Relaxed point defects in CdCaPbF6 (P-3m1)

Each is one defect in a periodic cell, named by the atoms that it adds and removes. Nearby atoms may have rearranged, and its site needn't be the most stable one. Unless it was free, the lattice is the bulk crystal's, which may come from another functional.

La in place of one Ca atom (Ca13Cd14F84LaPb14, charge +1), loosely relaxed in r2SCAN+rVV10:
126
Lattice="7.873 6.8182 0 9.8413 -3.4091 0 3.9365 0 -19.2858" pbc="T T T"
F 11.827 -2.279 -18.506
F 5.891 1.127 -18.505
F 9.842 1.138 -18.497
F 17.699 1.127 -18.518
F 13.777 1.159 -18.516
F 15.764 4.539 -18.517
F 11.805 4.561 -18.509
Cd 13.779 -1.088 -17.854
Cd 19.641 2.25 -17.855
Cd 13.817 5.657 -17.857
Cd 9.859 -1.136 -17.816
Cd 7.865 2.26 -17.815
Cd 11.801 2.287 -17.815
Cd 15.746 2.274 -17.827
F 3.938 -0.005 -17.134
F 7.872 -0.013 -17.091
F 11.823 0.003 -17.089
F 15.738 -0.002 -17.091
F 9.83 3.42 -17.09
F 13.779 3.42 -17.09
F 17.72 3.404 -17.091
F 9.85 -1.135 -15.524
F 13.782 -1.103 -15.538
F 7.868 2.262 -15.523
F 11.802 2.281 -15.524
F 15.746 2.273 -15.532
F 9.808 5.667 -15.537
F 13.808 5.663 -15.537
La 3.933 -0.001 -14.794
Ca 7.922 -0.007 -14.789
Ca 11.79 0.046 -14.789
Ca 15.78 0.039 -14.791
Ca 9.808 3.368 -14.791
Ca 13.794 3.358 -14.79
Ca 17.665 3.419 -14.789
F 11.792 -2.257 -14.064
F 5.925 1.144 -14.062
F 13.785 1.123 -14.055
F 17.72 1.148 -14.053
F 11.807 4.519 -14.065
F 15.731 4.544 -14.053
F 9.84 1.136 -14.046
F 7.864 0.009 -12.453
F 11.804 -0.01 -12.453
F 15.762 -0.014 -12.456
F 9.853 3.412 -12.455
F 13.757 3.405 -12.455
F 17.72 3.429 -12.455
F 3.936 -0.003 -12.383
Pb 9.841 1.132 -11.436
Pb 13.787 1.122 -11.446
Pb 15.732 4.541 -11.447
Pb 7.88 4.565 -11.445
Pb 11.77 -2.253 -11.335
Pb 5.94 1.155 -11.335
Pb 11.806 4.503 -11.328
F 5.9 -1.136 -10.452
F 9.817 -1.13 -10.456
F 13.779 -1.143 -10.453
F 11.815 2.245 -10.453
F 7.889 2.292 -10.453
F 15.746 2.271 -10.488
F 9.844 5.685 -10.45
F 11.798 -2.262 -8.83
F 5.922 1.142 -8.83
F 9.841 1.138 -8.822
F 13.783 1.126 -8.829
F 11.809 4.528 -8.827
F 15.739 4.544 -8.827
F 7.879 4.554 -8.825
Pb 5.907 -1.143 -7.789
Pb 9.824 -1.132 -7.796
Pb 13.785 -1.136 -7.788
Pb 7.886 2.287 -7.794
Pb 11.816 2.257 -7.795
Pb 15.747 2.271 -7.822
Pb 9.843 5.682 -7.789
F 3.94 -0.002 -6.831
F 7.868 0.008 -6.832
F 11.809 -0.013 -6.833
F 5.904 3.408 -6.834
F 9.853 3.412 -6.832
F 13.782 3.408 -6.837
F 17.716 3.407 -6.834
F 5.912 -1.138 -5.256
F 9.839 -1.136 -5.256
F 3.938 2.273 -5.255
F 7.88 2.279 -5.255
F 11.814 2.268 -5.258
F 15.75 2.274 -5.26
F 9.841 5.682 -5.254
Ca 3.943 -0.001 -4.496
Ca 7.874 0.004 -4.493
Ca 11.811 -0.004 -4.495
Ca 5.907 3.41 -4.496
Ca 9.846 3.411 -4.495
Ca 13.784 3.406 -4.499
Ca 17.714 3.409 -4.493
F 7.876 -2.271 -3.772
F 11.812 -2.277 -3.773
F 5.908 1.137 -3.775
F 9.845 1.137 -3.779
F 13.78 1.136 -3.779
F 7.872 4.547 -3.773
F 11.813 4.544 -3.78
F 3.948 -0.004 -2.196
F 7.873 0.011 -2.194
F 11.814 -0.001 -2.198
F 5.898 3.404 -2.195
F 9.842 3.41 -2.198
F 13.778 3.412 -2.2
F 17.714 3.411 -2.19
Cd 7.874 -2.269 -1.497
Cd 1.971 1.135 -1.497
Cd 5.906 1.137 -1.49
Cd 13.77 1.129 -1.506
Cd 9.84 1.151 -1.504
Cd 7.871 4.544 -1.498
Cd 11.824 4.542 -1.505
F 5.918 -1.137 -0.78
F 9.844 -1.123 -0.807
F 3.933 2.262 -0.78
F 7.868 2.282 -0.78
F 11.811 2.273 -0.794
F 15.737 2.269 -0.808
F 9.85 5.677 -0.809

La in place of one Ca atom (Ca13Cd14F84LaPb14, charge +1), relaxed in HSE06:
126
Lattice="7.873 6.8182 0 9.8413 -3.4091 0 3.9365 0 -19.2858" pbc="T T T"
F 11.83 -2.28 -18.509
F 5.889 1.127 -18.512
F 9.844 1.132 -18.501
F 17.697 1.125 -18.524
F 13.778 1.154 -18.525
F 15.765 4.541 -18.521
F 11.808 4.57 -18.506
Cd 13.781 -1.084 -17.856
Cd 19.637 2.248 -17.857
Cd 13.822 5.656 -17.857
Cd 9.859 -1.136 -17.81
Cd 7.865 2.26 -17.809
Cd 11.803 2.287 -17.808
Cd 15.746 2.274 -17.821
F 3.941 0.005 -17.099
F 7.866 -0.009 -17.069
F 11.83 0.002 -17.068
F 15.737 -0.002 -17.071
F 9.829 3.419 -17.07
F 13.78 3.415 -17.073
F 17.721 3.401 -17.073
F 9.849 -1.137 -15.516
F 13.784 -1.113 -15.521
F 7.867 2.268 -15.51
F 11.804 2.281 -15.512
F 15.745 2.273 -15.52
F 9.82 5.674 -15.528
F 13.795 5.663 -15.527
La 3.937 -0.001 -14.758
Ca 7.923 -0.007 -14.771
Ca 11.789 0.047 -14.771
Ca 15.782 0.041 -14.772
Ca 9.809 3.368 -14.771
Ca 13.794 3.357 -14.773
Ca 17.661 3.421 -14.772
F 11.798 -2.264 -14.06
F 5.919 1.134 -14.059
F 11.806 4.534 -14.059
F 9.838 1.133 -14.037
F 13.786 1.123 -14.041
F 17.722 1.157 -14.041
F 15.731 4.545 -14.04
F 3.936 -0.001 -12.378
F 7.866 0.004 -12.438
F 11.799 -0.011 -12.44
F 15.763 -0.019 -12.443
F 9.852 3.41 -12.442
F 13.756 3.403 -12.441
F 17.719 3.434 -12.438
Pb 9.839 1.137 -11.432
Pb 13.786 1.121 -11.443
Pb 15.729 4.541 -11.441
Pb 7.879 4.557 -11.442
Pb 11.776 -2.251 -11.325
Pb 5.94 1.154 -11.327
Pb 11.807 4.504 -11.327
F 5.897 -1.135 -10.46
F 9.817 -1.13 -10.465
F 13.784 -1.142 -10.461
F 11.818 2.247 -10.465
F 7.884 2.29 -10.464
F 15.746 2.265 -10.493
F 9.845 5.686 -10.462
F 11.797 -2.263 -8.817
F 5.92 1.146 -8.816
F 9.84 1.138 -8.805
F 13.786 1.125 -8.81
F 11.808 4.526 -8.817
F 15.74 4.539 -8.811
F 7.877 4.553 -8.81
Pb 5.912 -1.144 -7.792
Pb 9.823 -1.133 -7.798
Pb 13.783 -1.132 -7.79
Pb 7.888 2.287 -7.8
Pb 11.816 2.252 -7.801
Pb 15.748 2.27 -7.825
Pb 9.835 5.682 -7.791
F 3.94 -0.008 -6.843
F 7.865 0.006 -6.842
F 11.81 -0.012 -6.841
F 5.903 3.409 -6.844
F 9.858 3.414 -6.842
F 13.778 3.41 -6.848
F 17.717 3.408 -6.845
F 5.908 -1.139 -5.267
F 9.836 -1.137 -5.265
F 3.938 2.266 -5.267
F 7.879 2.278 -5.267
F 11.814 2.271 -5.266
F 15.748 2.278 -5.267
F 9.843 5.683 -5.264
Ca 3.941 0 -4.507
Ca 7.871 0.005 -4.507
Ca 11.809 -0.003 -4.51
Ca 5.908 3.41 -4.511
Ca 9.846 3.411 -4.51
Ca 13.784 3.405 -4.515
Ca 17.711 3.409 -4.51
F 7.873 -2.264 -3.783
F 11.812 -2.274 -3.786
F 5.908 1.137 -3.79
F 9.843 1.137 -3.794
F 13.781 1.13 -3.797
F 7.872 4.545 -3.788
F 11.814 4.546 -3.792
F 3.95 -0.002 -2.216
F 7.872 0.019 -2.215
F 11.815 0.002 -2.221
F 5.9 3.403 -2.218
F 9.839 3.408 -2.223
F 13.78 3.405 -2.224
F 17.713 3.407 -2.217
Cd 7.874 -2.269 -1.506
Cd 1.971 1.136 -1.508
Cd 5.906 1.138 -1.498
Cd 13.771 1.126 -1.517
Cd 9.839 1.152 -1.515
Cd 7.871 4.545 -1.507
Cd 11.825 4.541 -1.515
F 5.921 -1.142 -0.782
F 9.842 -1.126 -0.811
F 3.933 2.261 -0.779
F 7.868 2.291 -0.776
F 11.81 2.278 -0.794
F 15.739 2.268 -0.807
F 9.849 5.677 -0.81

La in place of one Ca atom (Ca13Cd14F84LaPb14, atomic moments summing to 0.5 μB), relaxed in HSE06:
126
Lattice="7.873 6.8182 0 9.8413 -3.4091 0 3.9365 0 -19.2858" pbc="T T T"
F 11.832 -2.28 -18.489
F 5.895 1.13 -18.502
F 9.842 1.126 -18.484
F 17.694 1.123 -18.506
F 13.777 1.161 -18.509
F 15.768 4.542 -18.508
F 11.806 4.574 -18.487
Cd 13.783 -1.079 -17.867
Cd 19.635 2.248 -17.862
Cd 13.825 5.656 -17.868
Cd 9.859 -1.138 -17.815
Cd 7.864 2.256 -17.815
Cd 11.801 2.287 -17.812
Cd 15.744 2.275 -17.825
F 3.951 0.013 -17.083
F 9.827 3.413 -17.051
F 13.78 3.413 -17.05
F 17.718 3.399 -17.051
F 7.862 -0.013 -17.045
F 11.832 0.005 -17.045
F 15.73 -0.005 -17.047
F 9.852 -1.137 -15.479
F 13.781 -1.111 -15.476
F 7.865 2.266 -15.474
F 11.804 2.282 -15.472
F 15.744 2.271 -15.481
F 9.822 5.673 -15.492
F 13.794 5.66 -15.485
La 3.938 0 -14.773
Ca 7.92 -0.007 -14.777
Ca 11.79 0.044 -14.777
Ca 15.781 0.037 -14.778
Ca 9.81 3.367 -14.781
Ca 13.793 3.36 -14.779
Ca 17.662 3.421 -14.781
F 11.8 -2.271 -14.038
F 5.913 1.128 -14.037
F 9.838 1.133 -14.019
F 13.786 1.128 -14.016
F 17.722 1.155 -14.02
F 11.804 4.54 -14.035
F 15.734 4.544 -14.02
F 3.933 -0.002 -12.374
F 7.866 0.003 -12.434
F 11.799 -0.012 -12.438
F 15.762 -0.021 -12.439
F 9.851 3.409 -12.44
F 13.756 3.405 -12.437
F 17.719 3.432 -12.437
Pb 13.786 1.121 -11.456
Pb 15.729 4.541 -11.452
Pb 7.877 4.557 -11.456
Pb 9.839 1.135 -11.443
Pb 11.778 -2.253 -11.338
Pb 5.937 1.15 -11.342
Pb 11.806 4.506 -11.34
F 5.897 -1.137 -10.467
F 9.819 -1.13 -10.471
F 13.783 -1.143 -10.47
F 11.818 2.248 -10.472
F 7.882 2.288 -10.471
F 15.745 2.264 -10.499
F 9.843 5.686 -10.469
F 11.797 -2.263 -8.817
F 5.92 1.144 -8.816
F 9.84 1.139 -8.804
F 13.785 1.125 -8.806
F 11.806 4.527 -8.817
F 15.741 4.54 -8.808
F 7.877 4.553 -8.807
Pb 5.911 -1.144 -7.787
Pb 9.824 -1.132 -7.793
Pb 13.783 -1.132 -7.785
Pb 7.887 2.287 -7.795
Pb 11.816 2.253 -7.797
Pb 15.747 2.27 -7.818
Pb 9.835 5.682 -7.786
F 13.778 3.41 -6.851
F 3.941 -0.008 -6.846
F 7.863 0.006 -6.844
F 11.81 -0.012 -6.843
F 5.903 3.409 -6.847
F 9.858 3.415 -6.845
F 17.717 3.41 -6.848
F 5.908 -1.139 -5.283
F 9.835 -1.136 -5.281
F 3.939 2.269 -5.284
F 7.881 2.279 -5.283
F 11.815 2.27 -5.281
F 15.749 2.28 -5.286
F 9.842 5.684 -5.281
Ca 3.942 0.001 -4.5
Ca 7.872 0.006 -4.498
Ca 11.809 -0.002 -4.503
Ca 5.91 3.411 -4.503
Ca 9.846 3.412 -4.503
Ca 13.784 3.406 -4.507
Ca 17.711 3.411 -4.502
F 7.873 -2.264 -3.81
F 11.813 -2.272 -3.817
F 5.908 1.138 -3.821
F 9.844 1.138 -3.82
F 13.784 1.131 -3.824
F 7.872 4.548 -3.816
F 11.813 4.547 -3.821
F 3.952 0.001 -2.235
F 7.871 0.022 -2.234
F 11.819 0.003 -2.24
F 5.905 3.403 -2.238
F 9.837 3.409 -2.242
F 13.776 3.405 -2.243
F 17.715 3.413 -2.235
Cd 7.875 -2.267 -1.498
Cd 1.972 1.137 -1.503
Cd 5.907 1.139 -1.49
Cd 13.769 1.126 -1.509
Cd 9.838 1.155 -1.508
Cd 7.872 4.546 -1.499
Cd 11.827 4.542 -1.509
F 5.923 -1.144 -0.8
F 9.842 -1.121 -0.831
F 3.937 2.264 -0.799
F 7.867 2.291 -0.79
F 11.807 2.277 -0.811
F 15.737 2.268 -0.827
F 9.848 5.675 -0.832
